Relaxed structures from a DFT study of the reaction Zr-O + HCl → Zr-Cl + H-O of one molecule with one Zr-O bond in amorphous ZrO2

They can include metastable forms, forms that only their symmetry keeps from distorting, and reference structures, such as a clean host or a free molecule. Many lattices were held, and may come from another functional. Learned potentials proposed many of the starting structures, and made any amorphous part.

A cell of the film after the reaction (1 Cl, 1 H, 72 O and 36 Zr atoms), relaxed in r2SCAN+rVV10:
110
Lattice="10.782 -0.2417 0.271 -0.2384 11.3992 0.0377 0.2715 0.0354 10.8581" pbc="T T T"
Zr 7.819 9.202 0.333
O 2.633 5.634 0.447
O 3.393 3.007 0.578
Zr 0.262 10.846 0.592
Zr 3.855 1.035 0.701
O 9.962 6.265 0.657
O 7.521 7.26 0.803
O 5.01 7.703 0.892
Zr 0.601 5.143 0.972
O 5.774 1.681 1.303
O 1.536 9.35 1.346
O 5.786 4.437 1.415
Zr 2.814 7.639 1.363
O 9.558 9.225 1.476
O 9.874 3.648 1.865
O 6.723 10.289 1.91
O 9.533 0.947 1.968
O 1.349 0.398 2.143
H 6.222 3.85 2.09
Zr 6.211 6.503 2.105
O 1.019 6.857 2.124
O 3.804 10.922 2.075
Zr 7.435 0.927 2.21
Zr 3.533 4.174 2.381
O 4.043 6.197 2.536
O 1.524 4.211 2.56
Zr 9.91 7.456 2.586
O 8.301 6.009 2.862
O 7.376 2.761 3.207
O 3.368 8.565 3.184
Zr 5.13 9.979 3.241
O 4.425 2.618 3.286
Zr 1.952 10.183 3.274
O 5.884 7.903 3.556
O 0.359 8.924 3.64
Zr 8.847 4.195 3.704
Zr 10.735 1.034 3.756
O 6.316 0.434 3.948
O 1.732 2.154 4.13
O 8.662 8.278 4.125
O 3.232 4.734 4.331
Cl 6.066 5.11 4.292
O 10.173 2.768 4.47
O 9.187 -0.152 4.584
O 10.363 5.431 4.601
Zr 3.652 6.754 4.563
Zr 5.733 2.567 4.743
O 3.389 10.85 4.651
Zr 1.258 4.253 4.75
O 0.748 11.208 4.774
Zr 7.096 7.986 5.29
O 5.826 9.697 5.263
Zr 9.983 9.468 5.414
O 8.312 4.201 5.67
Zr 7.486 -0.139 5.793
Zr 2.383 1.232 5.758
O 2.007 6.188 5.751
O 3.188 8.411 5.823
O 7.356 1.858 5.887
O 4.44 1.501 6.023
O 2.237 3.258 6.282
O 4.874 6.584 6.291
O 10.181 7.659 6.438
O 8.029 9.412 6.383
Zr 4.144 10.078 6.44
Zr 9.531 5.7 6.557
O 7.57 6.58 6.59
O 5.573 3.671 6.711
O 10.601 3.928 6.901
O 0.956 1.383 7.225
Zr 8.566 2.832 7.267
Zr 2.97 6.898 7.417
O 10.456 10.01 7.359
O 2.795 11.096 7.525
O 5.784 11.29 7.475
O 8.66 0.488 7.578
Zr 6.139 5.427 7.646
Zr 4.962 2.106 7.94
Zr 1.107 3.352 8.017
O 8.106 4.642 8.141
O 4.304 8.878 8.134
O 2.163 5.164 8.292
O 1.698 8.171 8.292
Zr 10.508 8.227 8.396
O 10.148 6.159 8.547
O 7.056 2.225 8.611
Zr 10.456 0.133 8.656
O 3.152 2.67 8.677
O 4.392 6.196 8.816
O 9.922 2.357 8.895
Zr 7.216 0.142 9.137
Zr 2.589 9.88 9.174
O 5.387 3.945 9.306
O 6.794 6.553 9.335
O 0.527 10.082 9.478
Zr 3.425 4.464 9.735
Zr 5.314 7.951 9.74
O 8.98 8.15 9.665
O 5.322 1.064 9.847
Zr 8.73 6.025 9.998
O 6.384 9.681 9.955
O 8.728 10.745 9.979
O 0.394 1.133 10.247
O 0.929 3.884 10.199
O 3.369 8.411 10.368
Zr 6.669 3 10.627
O 2.572 11.338 10.556
O 8.38 4.06 10.746
O 8.087 1.464 10.914
Zr 9.949 2.453 11.076

A cell of the film after the gas was taken out (72 O and 36 Zr atoms), relaxed in r2SCAN+rVV10:
108
Lattice="10.782 -0.2417 0.271 -0.2384 11.3992 0.0377 0.2715 0.0354 10.8581" pbc="T T T"
Zr 7.816 9.123 0.407
O 2.639 5.686 0.465
Zr 0.193 10.987 0.526
Zr 3.812 1.037 0.604
O 3.375 3.013 0.591
O 5.003 7.586 0.728
O 7.546 7.091 0.781
O 10.18 6.455 1.045
Zr 0.645 5.113 1.085
O 5.528 4.589 1.196
O 5.677 1.726 1.345
Zr 3 7.656 1.269
O 1.318 9.214 1.433
O 9.549 9.393 1.482
O 6.718 10.431 1.78
O 9.561 1.016 1.931
O 9.738 3.78 1.851
O 3.787 11.002 2.046
O 1.343 0.399 2.114
Zr 6.129 6.37 2.053
Zr 7.423 1.001 2.18
Zr 3.584 4.261 2.394
O 1.501 3.988 2.471
O 1.433 6.759 2.45
Zr 10.517 7.803 2.503
O 4.114 6.298 2.709
O 3.455 8.686 3.047
O 6.172 8.163 3.138
Zr 5.217 10.006 3.19
O 7.377 2.753 3.287
Zr 2.082 10.314 3.253
O 4.535 2.991 3.526
O 7.435 5.868 3.551
Zr 8.772 4.239 3.708
Zr 10.728 1.012 3.752
O 9.068 8.195 3.926
O 6.373 0.397 3.971
O 0.877 8.73 3.979
O 1.724 2.099 4.185
O 2.88 4.97 4.228
Zr 2.6 6.999 4.271
O 10.12 2.739 4.408
O 10.297 5.379 4.55
O 3.485 10.853 4.645
O 9.054 11.177 4.62
Zr 5.9 2.517 4.834
Zr 1.141 4.1 4.766
Zr 7.31 7.813 4.835
O 0.823 11.181 4.759
O 5.881 9.521 5.183
Zr 10.132 9.406 5.439
O 8.234 4.125 5.652
Zr 2.433 1.206 5.828
O 3.143 8.331 5.76
Zr 7.303 11.09 5.834
O 7.497 1.711 5.909
O 1.633 6.178 5.894
O 4.492 1.494 6.071
O 8.147 9.252 6.113
O 2.239 3.234 6.306
O 4.752 6.319 6.291
O 7.536 6.532 6.353
Zr 4.235 9.967 6.377
O 10.177 7.601 6.486
O 5.706 3.615 6.639
Zr 9.517 5.659 6.563
O 10.553 3.838 6.89
O 0.984 1.341 7.288
Zr 8.51 2.811 7.301
Zr 3.004 6.79 7.312
O 10.479 9.96 7.371
O 2.853 11.052 7.426
O 5.86 11.107 7.439
Zr 6.09 5.466 7.487
O 8.646 0.343 7.634
Zr 4.966 2.129 7.978
Zr 1.099 3.324 8.056
O 8.114 4.689 8.095
O 4.258 8.81 8.055
O 2.19 5.093 8.3
O 1.746 8.11 8.346
Zr 10.565 8.162 8.426
O 7.03 2.187 8.641
O 10.147 6.118 8.587
Zr 10.413 0.103 8.663
O 3.147 2.648 8.728
O 9.873 2.353 8.894
O 4.364 6.213 8.877
O 6.838 6.694 9.085
Zr 2.552 9.903 9.089
Zr 7.213 0.119 9.18
O 5.375 3.931 9.23
O 0.5 10.094 9.464
Zr 5.311 7.981 9.619
O 9.065 8.149 9.743
O 5.251 0.936 9.786
Zr 3.45 4.486 9.766
Zr 8.586 6.05 9.884
O 6.46 9.625 9.941
O 8.726 10.796 10.116
O 0.395 1.237 10.198
O 0.861 3.958 10.243
O 3.448 8.68 10.408
O 2.471 11.298 10.562
O 8.325 4.175 10.74
Zr 6.569 3.164 10.769
O 8.025 1.611 10.978
Zr 9.896 2.533 11.075
